Relaxed surfaces of ScInNi4 (F-43m)

Miller indices refer to the conventional cell with roughly a = 6.9 Å. A slab's termination, or an adsorbate's site, needn't be the most stable one. Unless it was free, the lattice is the bulk crystal's, which may come from another functional.

A (100) slab (10 In, 40 Ni and 10 Sc atoms), relaxed in r2SCAN:
60
Lattice="6.8341 0 0 0 6.8341 0 0 0 31.9853" pbc="T T F"
Sc 0 0 7.782
Ni 4.372 0.667 8.44
Ni 6.167 2.462 8.44
Ni 0.667 4.372 8.44
Ni 2.462 6.167 8.44
In 1.98 1.98 8.779
In 4.854 4.854 8.779
Ni 4.293 2.542 9.97
Ni 2.541 4.293 9.97
Ni 5.994 0.841 10.138
Ni 0.84 5.993 10.138
Sc 3.417 0 10.822
Sc 0 3.417 10.823
Ni 2.565 2.563 11.67
Ni 4.269 4.271 11.67
Ni 0.854 0.852 11.778
Ni 5.98 5.983 11.778
In 5.115 1.718 12.582
In 1.719 5.116 12.582
Ni 2.588 0.87 13.43
Ni 0.871 2.587 13.423
Ni 5.963 4.247 13.423
Ni 4.246 5.964 13.43
Sc 0 0 14.292
Sc 3.417 3.417 14.286
Ni 4.277 0.844 15.141
Ni 5.992 2.559 15.129
Ni 0.842 4.276 15.129
Ni 2.557 5.99 15.141
In 1.71 1.709 15.993
In 5.124 5.126 15.993
Ni 4.277 2.573 16.844
Ni 2.557 4.261 16.844
Ni 5.992 0.858 16.857
Ni 0.842 5.976 16.857
Sc 3.417 0 17.699
Sc 0 3.417 17.694
Ni 0.871 0.83 18.562
Ni 2.588 2.547 18.555
Ni 4.246 4.287 18.555
Ni 5.963 6.004 18.562
In 5.115 1.699 19.404
In 1.719 5.135 19.404
Ni 0.854 2.565 20.207
Ni 5.98 4.269 20.207
Ni 2.565 0.854 20.316
Ni 4.269 5.98 20.316
Sc 0 0 21.163
Sc 3.417 3.417 21.163
Ni 5.994 2.576 21.847
Ni 0.84 4.258 21.847
Ni 4.293 0.875 22.015
Ni 2.541 5.959 22.015
In 1.98 1.437 23.206
In 4.854 5.397 23.206
Ni 6.167 0.955 23.545
Ni 4.372 2.75 23.545
Ni 2.462 4.084 23.545
Ni 0.667 5.879 23.545
Sc 0 3.417 24.204

A (100) slab (5 In, 20 Ni and 5 Sc atoms), relaxed in r2SCAN with the first 15 atoms held:
30
Lattice="4.8324 0 0 0 4.8324 0 0 0 31.128" pbc="T T F"
Sc 0 0 11.718
Ni 2.416 1.212 12.57
Ni 2.416 3.62 12.57
In 0 2.416 13.427
Ni 1.204 0 14.284
Ni 3.629 0 14.284
Sc 2.416 2.416 15.135
Ni 0 1.204 15.987
Ni 0 3.629 15.987
In 2.416 0 16.844
Ni 1.212 2.416 17.701
Ni 3.62 2.416 17.701
Sc 0 0 18.552
Ni 2.416 1.212 19.404
Ni 2.416 3.62 19.404
Ni 1.242 0 7.571
Ni 3.591 0 7.571
Sc 2.416 2.416 8.269
Ni 0 1.201 9.154
Ni 0 3.631 9.154
In 2.416 0 10.02
Ni 1.211 2.416 10.844
Ni 3.622 2.416 10.844
In 0 2.416 20.259
Ni 1.202 0 21.128
Ni 3.63 0 21.128
Sc 2.416 2.416 21.915
Ni 0 1.214 22.794
Ni 0 3.618 22.794
In 2.416 0 23.647

A (111) slab (4 In, 16 Ni and 4 Sc atoms), relaxed in r2SCAN with the first 8 atoms held:
24
Lattice="4.8324 0 0 -2.4162 4.185 0 0 0 29.2048" pbc="T T F"
Ni 2.416 1.395 11.884
Sc 0 2.79 12.382
Ni 1.204 0.695 13.863
Ni 3.629 0.695 13.863
Ni 2.416 2.795 13.863
In 0 2.79 15.341
Ni 0 0 15.829
Sc 2.416 1.395 16.328
In 2.416 1.395 7.454
Ni 0 2.79 7.927
Sc 0 0 8.503
Ni 2.416 0.005 9.902
Ni 1.213 2.09 9.902
Ni 3.62 2.09 9.902
In 0 0 11.421
Ni 0 1.399 17.802
Ni -1.205 3.486 17.802
Ni 1.205 3.486 17.802
In 2.416 1.395 19.26
Ni 0 2.79 19.747
Sc 0 0 20.374
Ni 2.416 0.01 21.632
Ni 1.217 2.088 21.632
Ni 3.616 2.088 21.632

A (110) slab (5 In, 20 Ni and 5 Sc atoms), relaxed in r2SCAN:
30
Lattice="4.8324 0 0 0 6.8341 0 0 0 26.9896" pbc="T T F"
Ni 0 2.744 7.699
In 0 5.258 8.471
Sc 2.416 3.398 8.725
Ni 1.201 0.86 8.771
Ni 3.632 0.86 8.771
Ni 2.416 5.914 9.754
Ni 0 2.524 9.949
In 2.416 1.678 11.118
Ni 1.203 4.249 11.068
Ni 3.63 4.249 11.068
Sc 0 6.78 11.075
Ni 0 2.557 12.303
Ni 2.416 5.962 12.26
Ni 1.211 0.818 13.495
Ni 3.622 0.818 13.495
Sc 2.416 3.412 13.495
In 0 5.107 13.495
Ni 0 2.557 14.686
Ni 2.416 5.962 14.73
In 2.416 1.678 15.871
Ni 1.203 4.249 15.921
Ni 3.63 4.249 15.921
Sc 0 6.78 15.915
Ni 0 2.524 17.041
Ni 2.416 5.914 17.236
Ni 1.201 0.86 18.219
Ni 3.632 0.86 18.219
Sc 2.416 3.398 18.264
In 0 5.258 18.518
Ni 0 2.744 19.29

A (311) slab (5 In, 20 Ni and 5 Sc atoms), relaxed in r2SCAN with the first 11 atoms held:
30
Lattice="4.8324 0 0 -2.4162 8.0137 0 0 0 24.431" pbc="T T F"
Ni 1.212 2.549 10.544
Ni 3.62 2.549 10.544
Ni 0 6.554 10.537
In 2.416 5.1 10.799
Ni 2.416 0.734 11.571
Sc 0 4.371 12.345
Ni 2.416 2.912 12.598
Ni -1.212 6.92 12.605
Ni 1.212 6.92 12.605
In 0 1.457 12.86
Ni 2.416 5.105 13.632
Ni 2.416 7.971 7.712
Sc 2.416 3.639 8.312
In 2.416 0.617 8.43
Ni 0 2.095 8.531
Ni -1.232 6.148 8.572
Ni 1.232 6.148 8.572
Ni 0 4.336 9.464
Sc 0 0.023 10.276
Sc 2.416 0.729 14.386
Ni 2.416 7.29 14.643
Ni 1.206 3.274 14.673
Ni 3.626 3.274 14.673
In 0 5.826 14.927
Ni 0 1.467 15.736
Sc 2.416 5.081 16.396
Ni -1.16 7.655 16.587
Ni 1.16 7.655 16.587
Ni 0 3.704 16.653
In 2.416 2.131 17.043

A (331) slab (7 In, 28 Ni and 7 Sc atoms), relaxed in r2SCAN with the first 16 atoms held:
42
Lattice="4.8324 0 0 2.4162 10.5321 0 0 0 25.6824" pbc="T T F"
Ni 2.416 0.002 11.169
Ni 3.629 5.263 11.174
Ni 6.036 5.263 11.174
In 2.416 2.772 11.762
Ni 2.416 7.21 11.961
Sc 4.832 1.109 12.154
Ni 4.832 3.882 12.737
Ni 3.62 9.143 12.742
Ni 6.045 9.143 12.742
In 4.832 6.652 13.329
Ni 2.416 0.558 13.529
Sc 2.416 4.989 13.721
Ni 1.212 2.492 14.31
Ni 3.62 2.492 14.31
Ni 2.416 7.762 14.305
In 0 0 14.897
Sc 4.832 0.154 7.687
Ni 4.832 3.01 8.18
Ni 3.623 8.111 8.232
Ni 6.042 8.111 8.232
In 4.832 5.656 8.405
Ni 4.832 10.018 8.815
Sc 2.416 3.846 9.025
Ni 2.416 6.564 9.534
Ni 1.208 1.398 9.591
Ni 3.625 1.398 9.591
In 2.416 9.41 10.277
Ni 4.832 3.317 10.446
Sc 4.832 7.713 10.597
Ni 4.832 4.431 15.098
Sc 4.832 8.884 15.249
Ni 2.416 1.113 15.828
Ni 3.631 6.389 15.86
Ni 6.034 6.389 15.86
Ni 2.416 8.342 16.643
Sc 4.832 2.242 16.817
In 2.416 4.108 16.767
Ni 3.645 10.238 17.337
Ni 6.02 10.238 17.337
Ni 4.832 4.991 17.375
Ni 2.416 1.755 18.005
In 4.832 7.72 17.953

A (211) slab (8 In, 32 Ni and 8 Sc atoms), relaxed in r2SCAN with the first 18 atoms held:
48
Lattice="4.8324 0 0 0 11.837 0 0 0 25.3699" pbc="T T F"
Ni 1.204 10.356 10.945
Ni 3.629 10.356 10.945
In 0 0.986 11.64
Ni 2.416 2.464 11.635
Sc 0 3.946 11.64
Ni 0 8.39 11.64
Ni 1.212 6.41 12.34
Ni 3.62 6.41 12.34
Sc 2.416 0 13.035
Ni 2.416 4.444 13.035
In 2.416 8.878 13.035
Ni 0 10.356 13.03
Ni 1.204 2.464 13.735
Ni 3.629 2.464 13.735
Ni 0 0.498 14.43
In 0 4.932 14.43
Ni 2.416 6.41 14.425
Sc 0 7.891 14.43
In 2.416 0.959 7.445
Ni 0 2.24 7.542
Sc 2.416 3.952 7.563
Ni 2.416 8.34 7.738
Ni 1.235 6.366 8.252
Ni 3.598 6.366 8.252
In 0 8.823 8.572
Ni 0 4.41 8.775
Ni 2.416 10.394 8.798
Sc 0 11.819 8.917
Ni 1.22 2.486 9.552
Ni 3.612 2.486 9.552
Ni 2.416 0.501 10.248
Sc 2.416 7.932 10.248
In 2.416 4.947 10.293
Ni 0 6.38 10.252
Ni 1.211 10.348 15.135
Ni 3.622 10.348 15.135
In 2.416 0.992 15.812
Ni 0 2.46 15.788
Sc 2.416 3.989 15.932
Ni 2.416 8.384 15.878
Ni 1.168 6.419 16.449
Ni 3.664 6.419 16.449
Ni 0 4.404 17.103
Sc 0 11.824 17.137
Ni 2.416 10.42 17.157
In 0 8.801 17.283
Ni 1.227 2.411 17.761
Ni 3.606 2.411 17.761

A (210) slab (7 In, 28 Ni and 7 Sc atoms), relaxed in r2SCAN with the first 16 atoms held:
42
Lattice="6.8341 0 0 -3.4171 7.6408 0 0 0 25.6024" pbc="T T F"
In 1.709 0.764 10.89
Ni 0.851 3.437 11.268
Ni 2.566 7.255 11.273
Sc 0 6.113 11.654
Ni 4.268 1.147 12.04
Ni 2.566 4.971 12.034
In -1.709 3.82 12.418
Ni 2.566 2.67 12.801
Ni -2.566 6.493 12.796
Sc 0 1.528 13.182
Ni 2.566 0.386 13.563
Ni 0.851 4.204 13.568
In 1.709 6.877 13.946
Ni 4.268 1.909 14.324
Ni -0.851 5.727 14.329
Sc 3.417 4.584 14.71
Ni 2.679 3.349 7.718
In 5.166 2.438 7.869
Ni 2.577 1.157 8.41
Ni 4.149 4.981 8.38
Sc -3.397 7.622 8.661
Ni 0.789 2.615 8.96
In 1.487 5.312 9.05
Ni -0.907 6.529 9.072
Ni 4.347 0.305 9.66
Ni -0.876 4.219 9.768
Sc 3.354 3.113 10.159
Ni 5.967 1.909 10.514
Ni 4.259 5.749 10.559
Ni -0.843 3.428 15.069
Ni -2.596 7.248 15.084
In 1.74 2.266 15.47
Ni 0.848 4.977 15.793
Ni 5.959 1.132 15.895
Sc 0.038 7.614 16.274
Ni 4.24 2.804 16.573
Ni 2.539 6.475 16.63
Ni 0.946 0.425 17.243
Ni 2.486 4.159 17.25
In -1.936 5.441 17.339
Sc -0.143 3.059 17.558
Ni 0.612 5.557 17.974
